Relaxed crystal structures

Nb2PdSe6 (C2/m), relaxed in r2SCAN+rVV10:
{"group": "C2/m", "cell": {"a": 12.599, "b": 3.386, "c": 10.472, "beta": 116.52}, "sites": [["Pd", "2a", 0, 0, 0], ["Nb", "4i", 0.3207, 0, 0.7111], ["Se", "4i", 0.0064, 0, 0.2382], ["Se", "4i", 0.2173, 0, 0.1249], ["Se", "4i", 0.3401, 0, 0.4604]]}

Nb2PdS6 (C2/m), relaxed in r2SCAN+rVV10:
{"group": "C2/m", "cell": {"a": 11.886, "b": 3.28, "c": 9.978, "beta": 115.8}, "sites": [["Pd", "2a", 0, 0, 0], ["Nb", "4i", 0.3157, 0, 0.7076], ["S", "4i", 0.0114, 0, 0.2402], ["S", "4i", 0.2174, 0, 0.1263], ["S", "4i", 0.34, 0, 0.4596]]}

Nb2PdS6 (C2/m), relaxed in r2SCAN+rVV10:
{"group": "C2/m", "cell": {"a": 12.509, "b": 3.277, "c": 9.643, "beta": 113.96}, "sites": [["Pd", "2a", 0, 0, 0], ["Nb", "4i", 0.3799, 0, 0.6878], ["S", "4i", 0.1946, 0, 0.1766], ["S", "4i", 0.9573, 0, 0.2138], ["S", "4i", 0.1549, 0, 0.5209]]}

Nb2PdSe6 (Cmc21), relaxed in r2SCAN+rVV10:
{"group": "Cmc2_1", "cell": {"a": 3.384, "b": 19.007, "c": 12.726}, "sites": [["Pd", "4a", 0, 0.2008, 0.25], ["Nb", "4a", 0, 0.5528, 0.2174], ["Nb", "4a", 0, 0.8487, 0.2851], ["Se", "4a", 0, 0.3075, 0.1402], ["Se", "4a", 0, 0.0954, 0.3615], ["Se", "4a", 0, 0.2794, 0.4021], ["Se", "4a", 0, 0.1206, 0.0998], ["Se", "4a", 0, 0.4436, 0.3573], ["Se", "4a", 0, 0.9585, 0.1444]]}

Nb2PdSe6 (Cmc21), relaxed in rev-vdW-DF2:
{"group": "Cmc2_1", "cell": {"a": 3.366, "b": 18.956, "c": 12.691}, "sites": [["Pd", "4a", 0, 0.1996, 0.25], ["Nb", "4a", 0, 0.5529, 0.2186], ["Nb", "4a", 0, 0.8462, 0.2839], ["Se", "4a", 0, 0.3063, 0.1367], ["Se", "4a", 0, 0.0942, 0.3651], ["Se", "4a", 0, 0.2781, 0.4047], ["Se", "4a", 0, 0.1194, 0.0971], ["Se", "4a", 0, 0.4422, 0.3573], ["Se", "4a", 0, 0.9575, 0.1441]]}

Nb2PdSe6 (P21/c), relaxed in r2SCAN+rVV10:
{"group": "P2_1/c", "cell": {"a": 3.381, "b": 28.473, "c": 12.989, "beta": 97.89}, "sites": [["Pd", "2a", 0, 0, 0], ["Pd", "4e", 0.3488, 0.3335, 0.0136], ["Nb", "4e", 0.4623, 0.0982, 0.0423], ["Nb", "4e", 0.9306, 0.235, 0.9806], ["Nb", "4e", 0.7711, 0.4327, 0.0402], ["Se", "4e", 0.0249, 0.0501, 0.1543], ["Se", "4e", 0.8928, 0.0722, 0.8975], ["Se", "4e", 1.001, 0.1606, 0.1174], ["Se", "4e", 0.3905, 0.1726, 0.9068], ["Se", "4e", 0.5007, 0.2636, 0.1232], ["Se", "4e", 0.3634, 0.2811, 0.8648], ["Se", "4e", 0.3378, 0.3883, 0.1592], ["Se", "4e", 0.2027, 0.4019, 0.9004], ["Se", "4e", 0.3068, 0.497, 0.1068]]}

Nb2PdSe6 (Cc), relaxed in r2SCAN+rVV10:
{"group": "Cc", "cell": {"a": 3.384, "b": 37.96, "c": 12.983, "beta": 98.32}, "sites": [["Pd", "4a", 0, 0.0628, 0], ["Pd", "4a", 0.2463, 0.3129, -0.0101], ["Nb", "4a", 0.3925, 0.1371, 0.0285], ["Nb", "4a", 0.8451, 0.2387, 0.9554], ["Nb", "4a", 0.6452, 0.3865, 0.029], ["Nb", "4a", 0.1106, 0.489, 0.9664], ["Se", "4a", 0.9651, 0.1032, 0.1464], ["Se", "4a", 0.8199, 0.1142, 0.8881], ["Se", "4a", 0.9302, 0.1847, 0.0979], ["Se", "4a", 0.3081, 0.1911, 0.8846], ["Se", "4a", 0.4145, 0.2604, 0.0975], ["Se", "4a", 0.275, 0.2737, 0.8404], ["Se", "4a", 0.2148, 0.3506, 0.1419], ["Se", "4a", 0.0763, 0.3661, 0.8847], ["Se", "4a", 0.1861, 0.4333, 0.1036], ["Se", "4a", 0.5697, 0.4421, 0.8927], ["Se", "4a", 0.6829, 0.5105, 0.1091], ["Se", "4a", 0.5383, 0.5238, 0.8511]]}

Ta2PdSe6 (Cc), relaxed in r2SCAN+rVV10:
{"group": "Cc", "cell": {"a": 3.382, "b": 37.994, "c": 13.046, "beta": 98.47}, "sites": [["Pd", "4a", 0, 0.0628, 0], ["Pd", "4a", 0.247, 0.3129, -0.0098], ["Ta", "4a", 0.3906, 0.1374, 0.029], ["Ta", "4a", 0.8467, 0.2382, 0.9557], ["Ta", "4a", 0.6443, 0.3869, 0.0289], ["Ta", "4a", 0.1126, 0.4886, 0.9662], ["Se", "4a", 0.962, 0.1032, 0.1452], ["Se", "4a", 0.8147, 0.1145, 0.8902], ["Se", "4a", 0.9299, 0.1846, 0.0982], ["Se", "4a", 0.3078, 0.191, 0.8852], ["Se", "4a", 0.4191, 0.2602, 0.0961], ["Se", "4a", 0.2774, 0.2734, 0.8422], ["Se", "4a", 0.2129, 0.3509, 0.1406], ["Se", "4a", 0.0723, 0.3663, 0.8865], ["Se", "4a", 0.1871, 0.4333, 0.1033], ["Se", "4a", 0.5701, 0.4421, 0.8928], ["Se", "4a", 0.6886, 0.5102, 0.1073], ["Se", "4a", 0.5416, 0.5237, 0.8523]]}

Ta2PtSe6 (Cc), relaxed in r2SCAN+rVV10:
{"group": "Cc", "cell": {"a": 3.392, "b": 37.859, "c": 13.09, "beta": 98.57}, "sites": [["Pt", "4a", 0, 0.0628, 0], ["Pt", "4a", 0.2495, 0.3129, -0.0093], ["Ta", "4a", 0.3866, 0.1372, 0.0289], ["Ta", "4a", 0.8501, 0.2385, 0.9571], ["Ta", "4a", 0.6434, 0.3867, 0.0283], ["Ta", "4a", 0.1185, 0.4888, 0.9667], ["Se", "4a", 0.9622, 0.103, 0.1453], ["Se", "4a", 0.8147, 0.1145, 0.89], ["Se", "4a", 0.9288, 0.1843, 0.0982], ["Se", "4a", 0.3082, 0.1914, 0.8865], ["Se", "4a", 0.4188, 0.2603, 0.0974], ["Se", "4a", 0.2766, 0.2735, 0.843], ["Se", "4a", 0.2167, 0.351, 0.1406], ["Se", "4a", 0.0759, 0.3661, 0.886], ["Se", "4a", 0.189, 0.4331, 0.1026], ["Se", "4a", 0.5731, 0.4424, 0.8933], ["Se", "4a", 0.6892, 0.5103, 0.1077], ["Se", "4a", 0.543, 0.5238, 0.8525]]}

Ta2PtS6 (Cc), relaxed in r2SCAN+rVV10:
{"group": "Cc", "cell": {"a": 3.277, "b": 36.353, "c": 12.429, "beta": 98.26}, "sites": [["Pt", "4a", 0, 0.0628, 0], ["Pt", "4a", 0.2472, 0.3128, -0.0092], ["Ta", "4a", 0.3982, 0.1383, 0.0313], ["Ta", "4a", 0.8427, 0.2373, 0.9556], ["Ta", "4a", 0.6494, 0.3877, 0.0299], ["Ta", "4a", 0.1041, 0.4876, 0.9643], ["S", "4a", 0.9718, 0.1037, 0.1439], ["S", "4a", 0.829, 0.1153, 0.8944], ["S", "4a", 0.9303, 0.1842, 0.0985], ["S", "4a", 0.3104, 0.1914, 0.8873], ["S", "4a", 0.4077, 0.2596, 0.0938], ["S", "4a", 0.2714, 0.2727, 0.845], ["S", "4a", 0.2203, 0.3517, 0.1387], ["S", "4a", 0.0847, 0.3666, 0.8898], ["S", "4a", 0.1851, 0.4329, 0.102], ["S", "4a", 0.5692, 0.4424, 0.8931], ["S", "4a", 0.6733, 0.5095, 0.1034], ["S", "4a", 0.5308, 0.523, 0.854]]}

Ta2NiS6 (Cc), relaxed in r2SCAN+rVV10:
{"group": "Cc", "cell": {"a": 3.275, "b": 35.26, "c": 12.312, "beta": 98.94}, "sites": [["Ni", "4a", 0, 0.0627, 0], ["Ni", "4a", 0.2435, 0.3127, -0.0075], ["Ta", "4a", 0.4061, 0.1371, 0.0326], ["Ta", "4a", 0.8376, 0.2384, 0.9557], ["Ta", "4a", 0.6475, 0.3865, 0.032], ["Ta", "4a", 0.0956, 0.4887, 0.9643], ["S", "4a", 0.9785, 0.1, 0.1412], ["S", "4a", 0.8255, 0.1125, 0.8957], ["S", "4a", 0.9403, 0.1843, 0.1014], ["S", "4a", 0.3054, 0.1913, 0.8858], ["S", "4a", 0.416, 0.2623, 0.0939], ["S", "4a", 0.2656, 0.2763, 0.8492], ["S", "4a", 0.2177, 0.3481, 0.1373], ["S", "4a", 0.0722, 0.3636, 0.8921], ["S", "4a", 0.1852, 0.433, 0.1048], ["S", "4a", 0.5567, 0.4422, 0.8923], ["S", "4a", 0.6743, 0.5123, 0.1031], ["S", "4a", 0.5247, 0.5263, 0.8572]]}

Ta2NiS6 (C2/m), relaxed in r2SCAN+rVV10:
{"group": "C2/m", "cell": {"a": 11.937, "b": 3.279, "c": 9.891, "beta": 117.79}, "sites": [["Ni", "2a", 0, 0, 0], ["Ta", "4i", 0.3177, 0, 0.71], ["S", "4i", 0.0077, 0, 0.2266], ["S", "4i", 0.2069, 0, 0.1185], ["S", "4i", 0.3412, 0, 0.4616]]}

Ta2NiS6 (P-31m), relaxed in r2SCAN+rVV10:
{"group": "P-31m", "cell": {"a": 5.94, "c": 5.759}, "sites": [["Ni", "1a", 0, 0, 0], ["Ta", "2c", "1/3", "2/3", 0], ["S", "6k", 0.3327, 0, 0.2469]]}

Ta2NiS6 (Cmc21), relaxed in r2SCAN+rVV10:
{"group": "Cmc2_1", "cell": {"a": 3.279, "b": 17.705, "c": 11.951}, "sites": [["Ni", "4a", 0, 0.2035, 0.25], ["Ta", "4a", 0, 0.5547, 0.2139], ["Ta", "4a", 0, 0.8522, 0.2898], ["S", "4a", 0, 0.3068, 0.148], ["S", "4a", 0, 0.1014, 0.3545], ["S", "4a", 0, 0.276, 0.397], ["S", "4a", 0, 0.1291, 0.1048], ["S", "4a", 0, 0.4463, 0.3608], ["S", "4a", 0, 0.9611, 0.1428]]}
